Relaxed structures from a DFT study of Zn on Ga's site at the Ga core of the 90° Shockley partial in GaAs (F-43m)

They can include metastable forms and reference structures, such as a clean host or a free molecule. Learned potentials proposed many of the starting structures, and made any amorphous part.

The defect in the dipole's cell (As288Ga287Zn, charge +2, net moment 1 μB), relaxed in r2SCAN:
576
Lattice="19.6274 -19.6999 0.0151 21.968 19.6999 -0.0305 0 0 16.0337" pbc="T T T"
As 20.435 -16.827 0.019
Ga 22.72 -15.991 0.023
As 15.68 -13.538 0.014
As 22.62 -13.536 0.013
Ga 18 -12.715 0.015
Ga 24.896 -12.67 0.006
As 10.979 -10.263 0.024
As 17.969 -10.255 0.007
Ga 20.286 -9.436 0.004
Ga 29.504 -6.192 0.013
Ga 8.611 -6.118 0.021
As 29.562 -3.737 0.007
As 8.54 -3.648 0.027
Ga 3.82 -2.869 0.024
Ga 1.119 0.417 0.033
Zn 14.372 0.656 0.002
As 35.447 2.822 0.005
As 7.623 2.892 0
Ga 37.759 3.705 -0.008
As 30.598 6.1 0.03
As 16.695 6.179 -0.009
As 23.577 6.164 -0.009
Ga 32.936 6.947 0.001
Ga 18.995 6.987 -0.012
Ga 25.909 6.977 -0.002
As 12.133 9.424 -0.015
As 19.019 9.434 -0.004
As 25.949 9.44 -0.003
Ga 14.431 10.214 0.02
Ga 21.319 10.262 -0.01
Ga 28.277 10.26 0.012
As 21.284 12.718 -0.011
As 28.259 12.73 -0.002
Ga 16.692 13.466 -0.012
Ga 23.588 13.541 -0.011
As 23.483 15.997 -0.017
Ga 18.856 16.798 -0.019
As 3.47 -0.417 0.1
Ga 8.013 0.433 0.097
Ga 30.583 3.616 0.082
As 14.406 12.65 0.064
Ga 31.875 -3.014 0.212
As 32.434 -0.626 0.723
As 34.728 -0.618 1.742
Ga 11.095 0.678 1.761
As 12.239 -3.608 1.885
As 28.786 -0.473 1.94
Ga 24.321 0.429 1.921
As 16.986 -16.82 2.016
Ga 19.289 -15.987 2.023
As 19.17 -13.536 2.016
As 26.039 -13.495 1.997
Ga 14.47 -12.755 2.019
Ga 21.472 -12.713 2.015
As 14.466 -10.273 2.011
As 21.437 -10.259 2.006
As 28.301 -10.238 1.988
Ga 30.612 -9.494 1.996
Ga 9.813 -9.41 2.032
Ga 16.8 -9.446 2.013
Ga 23.736 -9.428 2.006
As 30.605 -7.071 2.003
As 16.842 -6.977 2.011
As 23.766 -6.977 1.998
As 9.825 -6.916 2.022
Ga 19.177 -6.16 2.003
Ga 26.069 -6.166 1.996
Ga 12.173 -6.093 1.956
As 5.039 -3.669 2.033
As 19.303 -3.698 2.001
As 26.163 -3.711 1.989
Ga 35.11 -3.037 2.007
Ga 21.64 -2.861 1.99
Ga 28.468 -2.928 2.006
Ga 14.663 -2.847 1.972
As 15.052 -0.42 2.007
As 21.964 -0.413 1.966
Ga 17.396 0.4 1.984
Ga 39.285 0.429 1.979
As 4.238 2.873 2.011
As 17.678 2.857 1.975
As 24.626 2.874 1.977
As 10.909 3.061 1.952
Ga 34.155 3.567 2.009
Ga 19.995 3.693 1.982
Ga 27.002 3.669 1.991
Ga 6.48 3.769 1.981
Ga 13.225 3.813 1.984
As 20.116 6.149 1.992
As 27.082 6.137 1.997
As 34.099 6.067 1.996
As 13.252 6.234 1.998
Ga 29.432 6.936 2.04
Ga 8.686 7.037 1.951
Ga 15.565 6.983 1.998
Ga 22.428 6.986 1.994
As 15.576 9.418 2.019
As 22.47 9.444 1.997
As 29.459 9.423 2.016
Ga 17.869 10.239 2.002
Ga 24.787 10.27 1.999
As 17.834 12.686 2.003
As 24.767 12.732 1.996
Ga 20.12 13.522 1.995
Ga 27.086 13.566 2.004
As 20.013 15.976 1.985
Ga 22.293 16.814 1.985
As 21.978 19.272 1.998
Ga 32.892 -6.298 2.111
Ga 7.358 -2.796 2.066
Ga 4.673 0.431 2.079
As 31.705 2.77 2.135
As 32.857 -3.869 2.237
As 7.079 -0.334 2.22
Ga 31.032 0.397 2.448
As 11.756 -0.422 3.814
Ga 11.142 -2.839 3.937
As 38.085 -0.432 3.919
Ga 27.641 0.407 3.895
Ga 35.699 0.412 3.88
As 20.443 -16.827 4.026
Ga 22.729 -15.991 4.032
As 15.676 -13.549 4.018
As 22.616 -13.543 4.02
Ga 17.998 -12.725 4.017
Ga 24.9 -12.711 4.016
As 10.979 -10.274 4.029
As 17.971 -10.266 4.012
As 24.861 -10.268 4.008
Ga 27.152 -9.464 3.998
Ga 13.304 -9.411 4.01
Ga 20.288 -9.444 4.01
As 20.327 -6.987 4.002
As 27.155 -7.034 4
As 13.327 -6.922 3.99
Ga 29.466 -6.327 4.006
Ga 22.638 -6.154 4
Ga 15.682 -6.134 4.013
Ga 8.666 -6.037 4.034
As 29.459 -3.914 3.994
As 36.242 -3.768 4.03
As 15.777 -3.665 4.013
As 22.757 -3.698 3.991
As 8.678 -3.524 4.044
Ga 3.797 -2.878 4.027
Ga 18.155 -2.862 3.999
Ga 25.071 -2.872 3.989
As 3.484 -0.419 4.042
As 18.476 -0.413 4.013
As 25.34 -0.42 3.961
Ga 1.15 0.421 4.009
Ga 14.061 0.446 4.022
Ga 20.842 0.422 3.986
As 28.143 2.829 4.018
As 14.283 2.894 3.971
As 21.131 2.87 3.983
As 35.417 2.853 3.997
As 7.549 3.007 4.018
Ga 16.591 3.699 3.983
Ga 23.472 3.703 3.982
Ga 37.756 3.694 3.982
Ga 9.796 3.88 4.003
As 16.676 6.147 4.001
As 23.586 6.163 3.993
As 9.827 6.289 3.961
Ga 32.938 6.932 4.01
Ga 12.129 7.04 3.998
Ga 18.98 6.967 3.995
Ga 25.919 6.983 3.997
As 19.011 9.417 4.001
As 12.126 9.46 4.004
As 25.964 9.453 4
Ga 14.439 10.202 4.032
Ga 21.311 10.253 4
Ga 28.296 10.287 4.011
As 21.277 12.708 3.999
As 28.301 12.773 4.004
Ga 16.692 13.483 4.015
Ga 23.579 13.533 3.997
As 23.468 15.988 3.991
Ga 18.858 16.816 3.981
Ga 30.567 3.607 4.131
As 30.592 6.092 4.072
As 14.425 12.628 4.074
Ga 31.67 -3.041 4.239
Ga 8.056 0.625 4.332
As 31.153 -0.638 4.767
Ga 10.279 0.647 5.407
As 28.849 -0.62 5.754
As 34.783 -0.482 5.928
Ga 39.26 0.417 5.933
As 10.926 2.961 5.93
As 16.962 -16.829 6.02
Ga 19.273 -16 6.027
As 19.16 -13.547 6.024
As 26.035 -13.49 6.038
Ga 14.508 -12.714 6.023
Ga 21.464 -12.724 6.025
As 21.43 -10.269 6.016
As 14.485 -10.247 6.01
As 28.3 -10.233 6.008
Ga 30.606 -9.47 6.027
Ga 9.814 -9.414 6.034
Ga 16.816 -9.438 6.014
Ga 23.728 -9.44 6.01
As 16.855 -6.977 6.003
As 23.754 -6.992 6.006
As 30.603 -7.044 6.034
As 9.826 -6.92 6.035
Ga 19.187 -6.159 6.003
Ga 26.056 -6.195 6.005
Ga 12.173 -6.09 6.014
As 26.125 -3.751 6.001
As 5.004 -3.704 6.026
As 19.312 -3.702 5.991
As 12.228 -3.598 6.017
Ga 28.425 -3.023 5.979
Ga 21.648 -2.864 5.995
Ga 35.084 -2.945 6.016
Ga 7.308 -2.829 6.036
Ga 14.638 -2.823 6.036
As 21.961 -0.416 5.986
Ga 17.344 0.422 6.032
Ga 24.289 0.44 5.979
As 4.225 2.88 6.033
As 17.685 2.864 5.994
As 24.607 2.883 5.995
Ga 20.011 3.693 5.991
Ga 26.968 3.697 5.994
Ga 34.235 3.683 6.039
Ga 6.475 3.774 6.043
Ga 13.207 3.761 5.962
As 20.116 6.149 5.999
As 34.153 6.145 6.013
As 13.25 6.194 5.987
As 27.07 6.157 6.009
Ga 8.688 7.039 5.984
Ga 15.556 6.972 6.008
Ga 22.431 6.978 5.998
Ga 29.416 6.964 6.048
As 15.574 9.409 6.033
As 22.467 9.435 6.003
As 29.453 9.441 6.024
Ga 17.871 10.225 6.006
Ga 24.784 10.255 6.004
As 17.843 12.669 6.007
As 24.754 12.715 6.001
Ga 20.122 13.529 6.001
Ga 27.07 13.539 6.003
As 20.014 15.987 5.99
Ga 22.296 16.824 5.994
As 21.991 19.284 5.975
Ga 32.901 -6.286 6.088
As 6.787 -0.409 6.149
As 14.938 -0.362 6.137
Ga 4.49 0.425 6.092
As 31.906 2.821 6.15
As 32.87 -3.854 6.169
Ga 32.554 0.441 6.457
As 10.274 -0.392 7.699
Ga 10.841 -2.814 7.937
As 25.5 -0.418 7.919
Ga 27.895 0.42 7.887
Ga 35.939 0.387 7.884
Ga 9.853 3.808 7.943
As 20.429 -16.828 8.037
Ga 22.712 -15.99 8.044
As 15.68 -13.54 8.031
As 22.616 -13.536 8.032
Ga 18.001 -12.72 8.031
Ga 24.892 -12.669 8.028
As 10.979 -10.265 8.041
As 17.971 -10.262 8.021
As 24.873 -10.228 8.019
Ga 13.313 -9.436 8.019
Ga 20.288 -9.44 8.02
Ga 27.171 -9.416 8.009
As 13.355 -6.96 7.997
As 20.326 -6.981 8.011
As 27.197 -6.974 8.013
Ga 15.704 -6.162 8.008
Ga 22.641 -6.152 8.01
Ga 29.503 -6.19 8.03
Ga 8.602 -6.128 8.039
As 36.234 -3.793 8.004
As 8.517 -3.661 8.046
As 15.829 -3.7 7.995
As 22.763 -3.692 8.001
As 29.562 -3.735 8.023
Ga 3.814 -2.871 8.043
Ga 18.191 -2.88 8
Ga 25.082 -2.859 7.999
As 18.526 -0.433 7.982
As 38.239 -0.438 7.973
Ga 20.853 0.425 7.98
As 35.447 2.821 8.022
As 7.622 2.899 8.022
As 21.135 2.872 7.998
As 28.178 2.858 7.976
As 14.313 3.022 8
Ga 16.633 3.745 7.999
Ga 23.47 3.711 7.999
Ga 37.759 3.704 8.01
As 30.597 6.1 8.046
As 9.833 6.232 7.972
As 16.697 6.181 8.012
As 23.578 6.165 8.007
Ga 32.936 6.946 8.018
Ga 12.131 7.003 7.992
Ga 18.999 6.989 8.006
Ga 25.91 6.976 8.015
As 12.131 9.427 8.001
As 19.02 9.435 8.014
As 25.947 9.437 8.014
Ga 14.431 10.214 8.038
Ga 21.319 10.263 8.007
Ga 28.274 10.256 8.029
As 21.283 12.718 8.006
As 28.252 12.724 8.016
Ga 16.692 13.467 8.005
Ga 23.586 13.54 8.007
As 23.479 15.996 8.001
Ga 18.857 16.798 7.998
As 3.461 -0.419 8.119
Ga 1.113 0.416 8.051
Ga 7.935 0.437 8.13
Ga 30.583 3.615 8.099
As 14.406 12.65 8.081
Ga 31.875 -3.013 8.229
Ga 13.944 0.63 8.181
As 32.434 -0.625 8.741
Ga 11.544 0.649 9.486
As 34.728 -0.618 9.759
As 12.238 -3.596 9.889
Ga 24.334 0.43 9.931
As 10.953 2.983 9.941
As 16.984 -16.821 10.035
Ga 19.286 -15.988 10.043
As 19.169 -13.537 10.035
As 26.038 -13.496 10.016
Ga 14.47 -12.757 10.036
Ga 21.47 -12.713 10.034
As 14.466 -10.275 10.029
As 21.437 -10.259 10.025
As 28.299 -10.237 10.005
Ga 16.803 -9.454 10.025
Ga 30.609 -9.49 10.012
Ga 9.815 -9.407 10.049
Ga 23.735 -9.427 10.025
As 30.604 -7.067 10.019
As 16.848 -6.988 10.019
As 23.766 -6.976 10.017
As 9.827 -6.913 10.038
Ga 19.181 -6.166 10.016
Ga 26.069 -6.163 10.014
Ga 12.176 -6.085 9.97
As 19.312 -3.705 10.01
As 26.162 -3.709 10.007
Ga 35.109 -3.036 10.024
Ga 14.668 -2.853 9.976
Ga 21.648 -2.862 10.002
Ga 28.468 -2.928 10.024
As 28.785 -0.472 9.958
As 15.155 -0.42 10.012
As 21.983 -0.414 9.969
Ga 17.477 0.426 9.989
Ga 39.286 0.429 9.998
As 4.234 2.872 10.03
As 17.704 2.874 10.003
As 24.63 2.876 9.994
Ga 34.155 3.566 10.026
Ga 20.018 3.703 10.003
Ga 27.005 3.671 10.008
Ga 6.477 3.767 9.999
Ga 13.21 3.845 10.005
As 27.083 6.139 10.013
As 34.099 6.066 10.014
As 20.122 6.156 10.01
As 13.265 6.256 10.013
Ga 8.686 7.038 9.966
Ga 15.575 6.994 10.02
Ga 22.434 6.99 10.012
As 15.581 9.426 10.036
As 22.472 9.446 10.014
As 29.46 9.425 10.033
Ga 17.874 10.244 10.02
Ga 24.788 10.27 10.017
As 17.836 12.69 10.02
As 24.765 12.731 10.014
Ga 20.122 13.524 10.013
Ga 27.083 13.564 10.023
As 20.013 15.977 10.003
Ga 22.294 16.815 10.005
As 21.98 19.273 10.021
Ga 32.892 -6.297 10.128
As 5.034 -3.672 10.052
Ga 7.352 -2.801 10.091
Ga 4.657 0.429 10.104
Ga 29.433 6.937 10.057
As 31.705 2.77 10.152
As 32.856 -3.868 10.254
As 7.053 -0.343 10.253
Ga 31.031 0.397 10.466
As 11.802 -0.387 11.727
Ga 11.176 -2.789 11.947
As 38.085 -0.432 11.938
Ga 27.64 0.408 11.913
Ga 35.698 0.413 11.898
As 20.443 -16.827 12.045
As 15.676 -13.549 12.036
As 22.616 -13.543 12.039
Ga 17.997 -12.724 12.036
Ga 24.9 -12.711 12.033
As 10.98 -10.272 12.046
As 17.97 -10.266 12.03
As 24.861 -10.268 12.026
Ga 27.152 -9.463 12.014
Ga 13.303 -9.407 12.026
Ga 20.287 -9.443 12.027
As 20.326 -6.986 12.02
As 27.155 -7.033 12.018
As 13.327 -6.917 12.005
Ga 29.465 -6.327 12.024
Ga 22.637 -6.152 12.018
Ga 15.688 -6.146 12.015
Ga 8.674 -6.024 12.05
As 29.458 -3.913 12.012
As 36.242 -3.767 12.047
As 15.793 -3.683 12.006
As 22.756 -3.696 12.009
Ga 3.8 -2.878 12.048
Ga 18.17 -2.869 12.007
Ga 25.071 -2.87 12.007
As 18.54 -0.424 12.01
As 25.338 -0.417 11.98
Ga 1.153 0.421 12.034
Ga 14.097 0.425 12.017
Ga 20.884 0.423 11.993
As 28.143 2.83 12.036
As 14.291 2.887 11.972
As 21.142 2.874 12.006
As 35.417 2.854 12.014
As 7.566 2.999 12.025
Ga 16.591 3.698 12.01
Ga 23.479 3.706 12.002
Ga 37.755 3.694 12
Ga 9.823 3.854 11.969
As 16.681 6.147 12.02
As 23.59 6.166 12.01
As 9.835 6.272 11.961
Ga 32.938 6.934 12.027
Ga 12.128 7.049 12.009
Ga 18.984 6.969 12.015
Ga 25.923 6.987 12.015
As 19.013 9.418 12.018
As 12.125 9.467 12.018
As 25.968 9.456 12.017
Ga 14.44 10.204 12.048
Ga 21.312 10.254 12.018
Ga 28.3 10.293 12.028
As 21.278 12.709 12.016
As 28.308 12.779 12.02
Ga 16.693 13.484 12.032
Ga 23.581 13.533 12.016
As 23.47 15.988 12.01
Ga 18.858 16.817 11.999
Ga 22.729 -15.992 12.051
As 8.7 -3.51 12.056
As 3.486 -0.419 12.074
Ga 30.566 3.608 12.148
As 30.592 6.094 12.09
As 14.425 12.63 12.091
Ga 31.669 -3.041 12.257
Ga 8.071 0.615 12.34
As 31.151 -0.637 12.785
Ga 10.336 0.687 13.336
As 28.846 -0.62 13.772
As 34.782 -0.482 13.945
As 10.936 2.987 13.93
As 16.963 -16.828 14.038
Ga 19.273 -15.999 14.045
As 19.16 -13.545 14.043
Ga 14.507 -12.712 14.04
Ga 21.464 -12.722 14.042
As 21.429 -10.267 14.035
As 14.484 -10.244 14.027
As 28.303 -10.239 14.019
Ga 30.607 -9.471 14.044
Ga 16.815 -9.433 14.031
Ga 23.727 -9.439 14.027
As 16.852 -6.972 14.02
As 23.752 -6.99 14.024
As 9.832 -6.913 14.049
Ga 19.184 -6.157 14.021
Ga 26.055 -6.195 14.023
Ga 12.177 -6.072 14.028
As 26.123 -3.75 14.02
As 5.016 -3.7 14.043
As 19.311 -3.699 14.011
As 12.244 -3.578 14.03
Ga 28.424 -3.023 13.997
Ga 21.647 -2.862 14.013
Ga 35.083 -2.945 14.034
Ga 7.326 -2.829 14.047
Ga 14.67 -2.843 14.031
As 15.056 -0.42 14.042
As 21.962 -0.413 14.015
Ga 17.401 0.4 14.008
Ga 24.289 0.441 14.002
Ga 39.259 0.418 13.952
As 4.236 2.879 14.046
As 17.682 2.857 14.018
As 24.608 2.884 14.016
Ga 20.002 3.691 14.011
Ga 26.969 3.698 14.012
Ga 6.487 3.77 14.047
Ga 13.221 3.77 13.959
As 20.118 6.148 14.017
As 34.153 6.146 14.03
As 13.252 6.203 13.991
As 27.071 6.159 14.027
Ga 8.694 7.03 13.985
Ga 15.557 6.977 14.023
Ga 22.432 6.979 14.015
As 15.576 9.413 14.048
As 22.469 9.436 14.02
As 29.455 9.445 14.041
Ga 17.873 10.227 14.023
Ga 24.786 10.257 14.021
As 17.844 12.671 14.024
As 24.758 12.717 14.018
Ga 20.123 13.53 14.018
Ga 27.075 13.543 14.02
As 20.014 15.987 14.008
Ga 22.297 16.824 14.012
As 21.99 19.283 13.995
As 26.04 -13.493 14.051
Ga 9.817 -9.408 14.051
As 30.603 -7.045 14.051
Ga 32.9 -6.286 14.105
Ga 4.519 0.424 14.115
Ga 34.235 3.684 14.056
Ga 29.417 6.967 14.066
As 32.869 -3.854 14.186
As 6.825 -0.407 14.175
As 31.906 2.821 14.167
Ga 32.553 0.441 14.474
As 10.438 -0.341 15.721
As 25.494 -0.417 15.943
Ga 27.892 0.42 15.907
Ga 35.937 0.388 15.901
Ga 9.835 3.822 15.933
As 24.875 -10.229 16.034
Ga 13.312 -9.431 16.035
Ga 27.174 -9.421 16.022
As 13.354 -6.955 16.012
As 20.322 -6.977 16.031
As 27.198 -6.978 16.029
Ga 15.703 -6.155 16.03
Ga 22.638 -6.15 16.029
As 36.233 -3.794 16.02
As 15.827 -3.695 16.021
As 22.759 -3.69 16.022
Ga 18.187 -2.873 16.021
Ga 25.079 -2.859 16.018
Ga 10.869 -2.795 15.971
As 18.512 -0.428 16.016
As 38.236 -0.438 15.989
Ga 20.838 0.423 16.009
As 21.129 2.87 16.017
As 28.178 2.857 15.994
As 14.274 3.012 15.999
Ga 16.588 3.744 16.012
Ga 23.464 3.711 16.018
As 9.835 6.242 15.985
Ga 12.137 6.999 16.003
